Relaxed structures from a DFT study of an interstitial O2 molecule in amorphous InGaZnO4 of low density (5.24 g/cm³)

They can include metastable forms and reference structures, such as a clean host or a free molecule. Learned potentials proposed many of the starting structures, and made any amorphous part.

A periodic cell (Ga24In24O98Zn24, charge -2), relaxed in HSE06:
170
Lattice="13.3354 0 0 0 13.3354 0 0 0 13.3354" pbc="T T T"
Ga 11.043 1.237 0.097
O 13.224 5.058 0.197
In 1.081 6.685 0.248
O 6.091 8.917 0.172
In 12.962 9.995 0.312
O 9.306 1.829 0.394
O 6.674 0.484 0.526
O 4.402 11.301 0.533
O 4.614 3.283 0.571
Ga 9.005 3.622 0.607
Ga 5.55 4.883 0.639
Zn 7.254 7.331 0.599
O 10.932 10.077 0.64
O 3.051 6.877 0.653
Zn 4.975 13.04 0.839
Zn 0.135 3.356 0.939
O 7.204 3.95 1.043
Zn 6.143 2.252 1.137
Ga 1.998 0.871 1.313
O 0.154 8.247 1.349
O 8.726 12.308 1.482
O 11.469 0.188 1.62
O 1.786 2.661 1.551
In 5.507 10.025 1.771
In 10.638 11.624 1.929
O 3.651 0.469 1.989
O 12.098 2.849 2.252
In 3.404 3.716 2.255
O 9.558 4.286 2.26
O 4.884 5.291 2.338
O 7.679 6.717 2.382
O 12.904 10.736 2.416
O 3.961 8.856 2.475
O 0.721 0.264 2.57
In 7.457 0.021 2.672
Ga 12.446 1.171 2.836
O 2.066 5.31 2.813
In 3.574 6.829 2.766
Zn 7.736 4.834 2.864
O 5.862 11.91 2.948
O 6.262 1.643 3.043
Ga 13.201 8.927 3.044
O 2.435 11.357 3.074
Ga 11.101 4.125 3.196
O 6.804 9.314 3.305
Ga 0.724 11.89 3.274
O 12.371 5.489 3.366
Ga 2.943 9.682 3.733
In 4.01 12.612 3.804
Ga 0.707 4.9 3.939
Ga 7.525 7.716 3.893
O 10.341 11.312 3.938
O 1.388 8.8 4.06
O 4.018 3.069 4.192
O 11.916 8.458 4.199
Ga 5.809 2.66 4.504
O 0.76 3.145 4.488
O 6.937 4.081 4.464
O 11.991 1.032 4.576
O 8.165 0.182 4.703
Zn 10.461 9.563 4.827
O 4.141 10.536 4.837
In 6.48 10.703 4.774
O 10.918 3.667 4.929
Zn 12.136 6.67 4.915
O 3.51 7.323 4.865
O 8.988 8.262 4.889
O 2.875 0.348 5.118
O 0.253 11.885 5.055
O 6.57 6.761 5.213
Ga 9.474 12.305 5.215
In 2.471 2.326 5.308
O 0.671 5.87 5.541
Zn 12.457 2.705 5.552
Zn 1.744 7.574 5.665
O 8.246 11.11 5.84
O 5.592 12.367 5.801
Ga 12.401 13.089 5.784
Ga 7.223 5.129 5.947
O 8.999 5.52 5.877
Ga 6.919 0.241 6.19
O 5.992 1.867 6.186
Zn 1.7 12.636 6.206
In 4.99 7.682 6.285
Ga 9.401 7.215 6.359
O 6.219 9.487 6.512
O 10.772 12.677 6.451
Zn 10.546 4.518 6.599
O 11.21 6.879 6.602
O 10.428 9.666 6.914
In 4.437 10.748 6.929
O 0.283 0.495 6.969
Zn 0.765 4.625 7.113
O 1.889 2.912 7.153
O 0.871 8.293 7.213
O 12.43 3.557 7.328
In 8.194 9.789 7.428
O 3.705 8.861 7.488
O 2.549 11.629 7.547
O 7.083 4.296 7.58
In 12.124 8.525 7.626
O 7.676 0.108 7.836
O 8.374 7.766 7.788
O 5.329 6.39 7.865
Zn 11.043 11.34 7.866
Zn 1.415 10.06 7.951
Ga 0.971 1.674 8.212
O 12.802 10.535 8.241
In 5.943 2.42 8.316
O 10.057 3.986 8.365
O 1.633 5.323 8.681
Zn 3.918 5.428 8.938
Ga 8.37 4.171 8.973
In 6.926 6.899 9.037
O 4.813 11.083 8.955
Ga 11.666 3.229 9.102
O 4.468 3.605 9.127
O 5.197 0.577 9.181
In 9.011 0.947 9.203
O 7.91 10.74 9.227
In 3.446 12.698 9.233
O 2.343 1.037 9.262
In 1.405 7.312 9.33
O 12.649 7.552 9.345
O 10.381 12.473 9.323
O 7.682 2.548 9.489
O 13.311 2.242 9.617
In 4.127 8.872 9.595
In 6.474 12.296 9.609
O 1.97 9.394 9.697
O 10.747 1.776 9.824
Zn 3.167 2.634 10.047
O 3.391 6.947 9.95
Zn 0.835 4.315 10.134
O 8.159 5.649 10.064
O 6.147 8.433 10.137
O 10.648 10.095 10.058
Zn 12.626 10.784 10.173
O 12.264 4.547 10.294
Ga 9.256 11.389 10.36
Zn 11.607 0.209 10.593
O 10.431 8.845 10.733
O 8.125 13.091 10.739
O 13.259 12.512 10.828
Ga 12.205 7.843 11.085
O 3.053 12.114 11.212
O 1.946 3.319 11.313
O 5.915 11.28 11.452
Zn 0.607 1.972 11.635
Zn 9.196 6.325 11.628
O 0.812 7.341 11.622
Zn 1.66 9.246 11.626
O 12.83 9.533 11.622
In 7.045 9.501 11.681
O 3.733 9.195 11.778
O 11.122 6.746 12.034
Ga 1.359 12.342 11.976
O 8.696 10.828 12.062
Ga 4.225 10.952 12.094
In 11.664 4.721 12.229
O 10.569 13.218 12.288
O 9.628 4.556 12.533
O 8.416 7.931 12.472
Zn 9.867 9.258 12.628
O 12.318 2.439 12.781
Zn 4.426 7.663 12.846
In 8.481 13.079 12.833
O 1.402 0.575 12.925
O 5.847 6.287 12.938
O 1.388 10.802 12.966
